Relaxed surfaces of N4Ta9Sn3 (P-31m)

Miller indices refer to the conventional cell with roughly a = 5.3 Å, c = 20.2 Å. A slab's termination, or an adsorbate's site, needn't be the most stable one. Unless it was free, the lattice is the bulk crystal's, which may come from another functional.

A (0001) slab (8 N, 6 Sn and 18 Ta atoms), relaxed in PBEsol:
32
Lattice="5.2948 0 0 -2.6474 4.5854 0 0 0 32.1278" pbc="T T F"
Sn 1.774 0 7.436
Sn -0.887 1.536 7.436
Sn 1.76 3.049 7.436
Ta 3.553 0 9.959
Ta 0.871 1.509 9.959
Ta -1.776 3.077 9.959
N 2.647 1.528 11.18
N 0 3.057 11.18
Ta 1.762 0 12.409
Ta -0.881 1.526 12.409
Ta 1.766 3.059 12.409
N 0 0 13.61
Ta 3.529 0 14.825
Ta 0.883 1.529 14.825
Ta -1.765 3.056 14.825
N 2.647 1.528 16.064
N 0 3.057 16.064
Ta 1.766 0 17.302
Ta -0.883 1.529 17.302
Ta 1.765 3.056 17.302
N 0 0 18.517
Ta 3.533 0 19.718
Ta 0.881 1.526 19.718
Ta -1.766 3.059 19.718
N 2.647 1.528 20.947
N 0 3.057 20.947
Ta 1.742 0 22.168
Ta -0.871 1.509 22.168
Ta 1.776 3.077 22.168
Sn 3.521 0 24.692
Sn 0.887 1.536 24.692
Sn -1.76 3.049 24.692
